Relaxed surfaces of GeO2 (I4/m)

Miller indices refer to the conventional cell with roughly a = 9.8 Å, c = 2.9 Å. A slab's termination, or an adsorbate's site, needn't be the most stable one. Unless it was free, the lattice is the bulk crystal's, which may come from another functional.

A (110) slab (8 Ge and 16 O atoms), relaxed in r2SCAN:
24
Lattice="2.864 0 0 1.432 6.8965 0 0 0 26.9928" pbc="T T F"
O 2.864 4.256 6.882
Ge 1.432 3.728 7.841
O 2.864 2.601 8.579
O 1.432 0.359 9.085
O 1.432 4.899 9.253
Ge 2.864 1.299 9.885
Ge 2.864 5.698 10.225
O 1.432 2.091 10.848
O 1.432 6.6 11.041
O 2.864 4.312 11.472
Ge 1.432 3.331 12.241
O 2.864 2.485 13.131
O 1.432 4.411 13.862
Ge 2.864 3.566 14.751
O 1.432 2.585 15.521
O 2.864 0.296 15.952
O 2.864 4.806 16.144
Ge 1.432 1.199 16.768
Ge 1.432 5.598 17.107
O 2.864 1.997 17.74
O 2.864 6.538 17.907
O 1.432 4.296 18.414
Ge 2.864 3.168 19.151
O 1.432 2.64 20.111

A (121) slab (20 Ge and 40 O atoms), relaxed in r2SCAN:
60
Lattice="7.0436 0 0 0.8734 8.078 0 0 0 25.4997" pbc="T T F"
O 4.097 5.74 6.884
O 4.264 0.268 6.95
O 4.003 2.994 7.052
O 6.857 0.936 7.38
Ge 5.162 1.701 7.566
Ge 4.085 7.241 7.851
Ge 3.49 4.419 8.001
O 6.416 3.151 8.202
Ge 0.86 1.918 8.447
O 2.265 0.695 8.735
O 2.009 3.423 8.828
O 2.783 6.018 8.9
O 4.796 1.692 9.402
O 4.514 4.416 9.541
O 4.973 7.168 9.46
Ge 5.839 3.192 9.939
O 0.384 2.056 10.227
Ge 3.485 0.693 10.264
Ge 3.801 5.934 10.433
O 7.017 4.545 10.518
Ge 1.543 3.453 10.758
O 2.877 2.219 11.192
O 3.289 7.534 11.288
O 2.578 4.896 11.361
O 4.604 0.558 11.804
O 5.365 3.179 11.762
O 5.041 5.88 11.887
Ge 6.413 4.667 12.302
O 0.938 3.536 12.576
Ge 4.094 2.146 12.674
Ge 4.405 7.392 12.826
O 7.561 6.003 12.924
Ge 2.086 4.871 13.197
O 3.458 3.658 13.613
O 3.022 0.902 13.695
O 3.134 6.36 13.737
O 5.921 4.642 14.138
O 5.211 2.005 14.211
O 5.622 7.319 14.307
Ge 6.957 6.085 14.742
O 1.482 4.993 14.982
Ge 4.699 3.604 15.067
Ge 4.141 0.767 15.235
O 1.071 7.482 15.273
Ge 2.66 6.346 15.561
O 3.526 2.37 16.04
O 3.985 5.122 15.958
O 3.703 7.846 16.098
O 5.716 3.52 16.6
O 6.49 6.115 16.672
O 5.36 0.765 16.765
Ge 7.639 7.62 17.053
O 2.083 6.387 17.298
Ge 5.009 5.119 17.498
Ge 4.414 2.297 17.649
Ge 3.337 7.837 17.934
O 0.769 0.524 18.119
O 4.496 6.544 18.448
O 3.362 1.192 18.55
O 4.403 3.798 18.615

A (141) slab (24 Ge and 48 O atoms), relaxed in r2SCAN:
72
Lattice="8.125 0 0 3.7857 9.1921 0 0 0 25.1632" pbc="T T F"
O 2.951 4.207 7.169
O 2.951 1.399 7.443
O 9.048 8.102 7.479
O 3.423 7.422 7.789
O 6.442 7.899 7.948
O 8.213 0.8 7.976
O 5.483 1.243 8.029
Ge 3.296 5.717 8.042
Ge 7.695 9.172 8.001
Ge 10.523 8.96 8.057
Ge 2.903 2.864 8.373
O 5.037 5.629 8.695
Ge 5.545 7.288 9.318
O 4.328 3.097 9.499
O 2.641 5.126 9.553
Ge 8.38 1.196 9.734
O 1.695 2.512 9.691
O 4.051 0.356 9.846
Ge 5.511 1.58 9.814
O 7.04 2.67 9.757
O 6.776 0.11 9.915
O 5.228 8.965 10.161
Ge 4.223 4.777 10.399
O 6.859 7.108 10.603
O 4.434 6.526 10.955
Ge 6.791 8.894 11.248
O 5.911 4.603 11.261
Ge 7.082 3.169 11.535
O 8.428 1.75 11.591
O 5.596 1.95 11.647
O 8.628 4.263 11.606
Ge 1.795 2.86 11.681
O 3.266 4.053 11.785
O 2.944 1.43 12.001
Ge 5.86 6.292 12.105
O 8.274 8.732 12.411
O 5.908 8.045 12.752
Ge 4.537 1.293 13.058
O 7.452 6.155 13.162
O 7.13 3.532 13.378
Ge 8.602 4.725 13.483
O 4.801 5.635 13.517
O 1.769 3.322 13.558
Ge 3.315 4.416 13.628
O 10.094 5.834 13.572
O 4.485 2.982 13.902
Ge 7.392 7.883 13.915
O 5.962 1.058 14.208
O 3.538 0.477 14.56
Ge 6.174 2.808 14.764
O 8.954 7.812 15.002
O 3.62 7.475 15.248
Ge 4.885 6.005 15.349
O 6.346 7.229 15.317
O 3.357 4.915 15.406
Ge 10.141 6.389 15.429
O 8.701 5.073 15.472
O 7.755 2.459 15.61
O 6.068 4.488 15.664
Ge 4.852 0.297 15.845
O 5.359 1.956 16.468
Ge 7.493 4.721 16.79
Ge 7.1 1.868 17.121
O 4.913 6.342 17.134
Ge 3.659 7.817 17.107
O 10.309 6.785 17.187
Ge 6.487 7.605 17.162
O 7.74 8.878 17.215
O 6.973 0.163 17.375
O 7.446 6.186 17.72
O 5.134 8.675 17.684
O 7.446 3.378 17.994

A (231) slab (24 Ge and 48 O atoms), relaxed in r2SCAN:
72
Lattice="7.0436 0 0 1.4556 9.834 0 0 0 25.9716" pbc="T T F"
O 4.64 3.924 6.875
O 4.831 1.26 7.401
Ge 5.792 2.716 7.742
O 0.378 1.81 7.833
Ge 3.961 5.23 7.8
O 3.418 6.888 7.766
O 7.037 4.176 8.035
O 5.493 8.514 8.076
Ge 3.916 0.334 8.599
Ge 1.417 2.975 8.673
O 2.555 4.515 8.682
O 5.155 5.772 9.036
O 2.883 1.962 9.129
Ge 4.407 7.556 9.227
O 5.339 3.147 9.5
Ge 6.452 4.68 9.729
O 7.623 6.116 9.916
O 3.93 9.246 9.862
O 4.736 0.623 10.196
O 0.93 3.62 10.32
Ge 2.126 5.154 10.478
Ge 4.082 2.345 10.621
O 3.17 6.714 10.558
O 5.656 7.775 10.844
O 3.462 4.055 11.154
Ge 4.991 9.42 11.402
O 5.973 5.122 11.479
Ge 6.98 6.731 11.6
O 3.012 1.373 11.85
O 8.152 8.158 11.865
O 5.197 2.605 12.122
O 1.537 5.697 12.169
Ge 2.699 7.153 12.367
Ge 4.681 4.374 12.588
O 3.74 8.697 12.575
O 6.196 9.763 12.862
O 4.05 6.068 13.109
Ge 4.11 1.623 13.383
O 6.506 7.134 13.397
Ge 7.547 8.678 13.605
O 0.21 0.3 13.802
O 3.593 3.392 13.849
O 5.778 4.624 14.122
O 2.094 7.673 14.107
Ge 3.266 9.1 14.372
O 2.817 0.875 14.492
Ge 5.255 6.411 14.569
O 5.328 1.942 14.817
O 4.589 8.056 15.128
Ge 4.708 3.652 15.351
O 7.076 9.117 15.414
Ge 6.665 0.843 15.493
O 0.817 2.377 15.651
O 4.054 5.374 15.776
O 6.316 6.585 16.11
O 2.623 9.715 16.056
Ge 2.339 1.317 16.243
O 3.451 2.851 16.472
Ge 5.839 8.275 16.745
O 5.907 4.035 16.843
O 3.635 0.225 16.936
O 6.236 1.483 17.29
Ge 7.374 3.022 17.298
Ge 4.874 5.663 17.373
O 1.753 1.821 17.937
O 4.753 7.317 17.895
O 1.368 4.187 18.139
Ge 4.829 0.767 18.171
Ge 2.998 3.281 18.229
O 6.828 8.943 18.206
O 3.959 4.737 18.57
O 4.151 2.073 19.097

A (211) slab (20 Ge and 40 O atoms), relaxed in r2SCAN:
60
Lattice="7.0436 0 0 -0.8734 8.078 0 0 0 25.8044" pbc="T T F"
O 0.808 1.304 6.95
O 4.718 5.105 7.277
O 5.099 2.416 7.46
O 5.033 7.83 7.561
Ge 2.09 0.837 8.027
Ge 4.049 6.516 8.141
Ge 6.378 1.375 8.199
Ge 4.099 3.674 8.202
O 2.524 7.816 8.513
O 2.677 2.458 8.64
O 2.792 5.099 8.744
O -0.025 2.931 9.323
O 0.967 0.653 9.409
O 5.324 1.261 9.948
O 4.352 6.653 9.949
O 4.553 3.888 9.968
Ge 1.5 2.246 10.23
Ge 3.221 5.155 10.539
Ge 3.249 8.073 10.487
Ge 5.85 2.852 10.806
O 2.885 1.304 11.092
O 1.996 3.862 11.051
O 2.14 6.603 11.096
O 0.354 2.137 11.71
O 6.427 4.436 11.726
O 4.622 0.026 12.303
O 3.875 5.316 12.309
O 4.77 2.732 12.384
Ge 0.926 3.697 12.624
Ge 3.517 1.447 12.876
Ge 2.653 6.631 12.929
Ge 5.244 4.381 13.181
O 1.4 5.346 13.421
O 2.295 2.762 13.496
O 1.548 8.052 13.501
O -0.257 3.642 14.079
O 5.816 5.941 14.095
O 4.031 1.475 14.708
O 3.285 6.774 14.713
O 4.174 4.216 14.754
Ge 0.32 5.226 14.998
Ge 2.921 0.005 15.317
Ge 2.949 2.923 15.266
Ge 4.671 5.832 15.574
O 1.617 4.19 15.836
O 1.818 1.425 15.856
O 0.847 6.817 15.856
O 5.203 7.424 16.395
O 6.195 5.147 16.481
O 3.379 2.979 17.06
O 3.493 5.62 17.165
O 3.647 0.262 17.291
Ge 2.071 4.404 17.602
Ge -0.208 6.703 17.605
Ge 2.121 1.562 17.664
Ge 4.08 7.241 17.778
O 1.137 0.248 18.243
O 1.071 5.662 18.344
O 1.452 2.973 18.527
O 5.362 6.774 18.855

A (101) slab (16 Ge and 32 O atoms), relaxed in r2SCAN:
48
Lattice="7.0436 0 0 0.2911 7.0375 0 0 0 25.1234" pbc="T T F"
O 2.439 4.734 6.894
O 6.88 4.213 7.607
O 4.24 0.223 7.662
Ge 3.531 5.837 7.665
O 2.662 2.231 7.902
Ge 1.513 3.564 8.03
O 4.412 4.757 8.872
Ge 5.881 3.574 8.955
O 2.507 6.558 8.977
Ge 3.383 1.126 9.139
O 0.313 2.371 9.1
O 4.752 2.309 9.769
O 1.909 4.16 9.76
Ge 3.203 5.396 10.313
O 2.311 1.645 10.723
O 6.358 4.08 10.65
O 4.288 6.911 10.656
Ge 0.943 2.869 10.752
Ge 5.218 2.969 11.624
O 3.85 4.256 11.644
O 2.108 6.039 11.674
O 6.803 1.853 11.773
Ge 2.953 0.529 12.076
O 1.388 3.567 12.48
O 4.2 1.794 12.644
Ge 2.635 4.833 13.047
O 5.828 3.509 13.35
O 3.771 6.36 13.449
O 1.738 1.106 13.48
Ge 0.37 2.392 13.5
Ge 4.645 2.493 14.372
O 3.277 3.717 14.4
O 6.273 1.282 14.473
O 1.591 5.488 14.467
Ge 2.676 7.003 14.811
O 3.679 1.202 15.363
O 0.835 3.053 15.354
O 5.275 2.99 16.023
Ge 2.205 4.236 15.985
O 3.372 5.841 16.146
Ge 6.75 1.787 16.168
O 1.176 0.604 16.251
Ge 4.075 1.798 17.094
O 2.926 3.13 17.222
O 5.751 1.149 17.517
O 1.348 5.139 17.461
Ge 2.348 6.563 17.458
O 3.149 0.627 18.23
